Relaxed crystal structures

Mn2CoPb (Imm2), relaxed in r2SCAN:
{"group": "Imm2", "cell": {"a": 3.63, "b": 4.266, "c": 8.39}, "sites": [["Mn", "2a", 0, 0, 0], ["Mn", "2b", 0, 0.5, 0.2499], ["Co", "2a", 0, 0, 0.5177], ["Pb", "2b", 0, 0.5, 0.761]]}

Mn2CoGe (I-4m2), relaxed in r2SCAN:
{"group": "I-4m2", "cell": {"a": 3.795, "c": 6.919}, "sites": [["Mn", "2a", 0, 0, 0], ["Mn", "2c", 0, 0.5, 0.25], ["Co", "2b", 0, 0, 0.5], ["Ge", "2d", 0, 0.5, 0.75]]}

Mn2RhPb (I-4m2), relaxed in PBEsol:
{"group": "I-4m2", "cell": {"a": 4.015, "c": 7.648}, "sites": [["Mn", "2a", 0, 0, 0], ["Mn", "2c", 0, 0.5, 0.25], ["Rh", "2b", 0, 0, 0.5], ["Pb", "2d", 0, 0.5, 0.75]]}

Mn2CoSi (I-4m2), relaxed in r2SCAN:
{"group": "I-4m2", "cell": {"a": 3.718, "c": 6.714}, "sites": [["Mn", "2a", 0, 0, 0], ["Mn", "2c", 0, 0.5, 0.25], ["Co", "2b", 0, 0, 0.5], ["Si", "2d", 0, 0.5, 0.75]]}
